Relaxed structures: Fm-3m NiSi2(111) on Fm-3m Xe(111)

4 cells of NiSi2(111) on 3 of Xe(111), with [1-10] along [1-21]; the film is strained by −1.4% and −1.4% in the plane and +1.2% along its normal. The learned potential PET-MAD placed the film on the substrate, for up to three pairs of terminations. DFT then relaxed up to 6 Å on each side of the interface, with the rest of the substrate held and the rest of the film rigid, and the same atoms of each slab alone.

The strained slab of Fm-3m NiSi2(111) alone (16 Ni and 32 Si atoms), relaxed in r2SCAN+rVV10:
48
Lattice="0 7.4966 0 -6.4922 -3.7483 0 0 0 24" pbc="T T F"
Si -3.314 1.533 6.62
Si -0.068 3.407 6.62
Si -3.314 5.281 6.62
Si -0.068 7.155 6.62
Ni -5.479 -2.216 7.351
Ni -2.232 -0.342 7.351
Ni -5.479 1.532 7.351
Ni -2.232 3.406 7.351
Si -4.396 -0.342 8.07
Si -1.15 1.532 8.07
Si -4.396 3.407 8.07
Si -1.15 5.281 8.07
Si -5.481 -2.222 9.63
Si -2.235 -0.348 9.63
Si -5.481 1.526 9.63
Si -2.235 3.4 9.63
Ni -4.398 -0.347 10.436
Ni -1.152 1.527 10.436
Ni -4.398 3.401 10.436
Ni -1.152 5.275 10.436
Si -3.314 1.529 11.229
Si -0.068 3.403 11.229
Si -3.314 5.277 11.229
Si -0.068 7.152 11.229
Si -4.397 -0.35 12.768
Si -1.151 1.524 12.768
Si -4.397 3.399 12.768
Si -1.151 5.273 12.768
Ni -3.316 1.525 13.544
Ni -0.07 3.399 13.544
Ni -3.316 5.273 13.544
Ni -0.07 7.147 13.544
Si -5.48 -2.223 14.363
Si -2.234 -0.349 14.363
Si -5.48 1.525 14.363
Si -2.234 3.4 14.363
Si -3.315 1.524 15.911
Si -0.069 3.399 15.911
Si -3.315 5.273 15.911
Si -0.069 7.147 15.911
Ni -5.48 -2.224 16.657
Ni -2.234 -0.35 16.657
Ni -5.48 1.524 16.657
Ni -2.234 3.398 16.657
Si -4.397 -0.348 17.436
Si -1.151 1.526 17.436
Si -4.397 3.401 17.436
Si -1.151 5.275 17.436
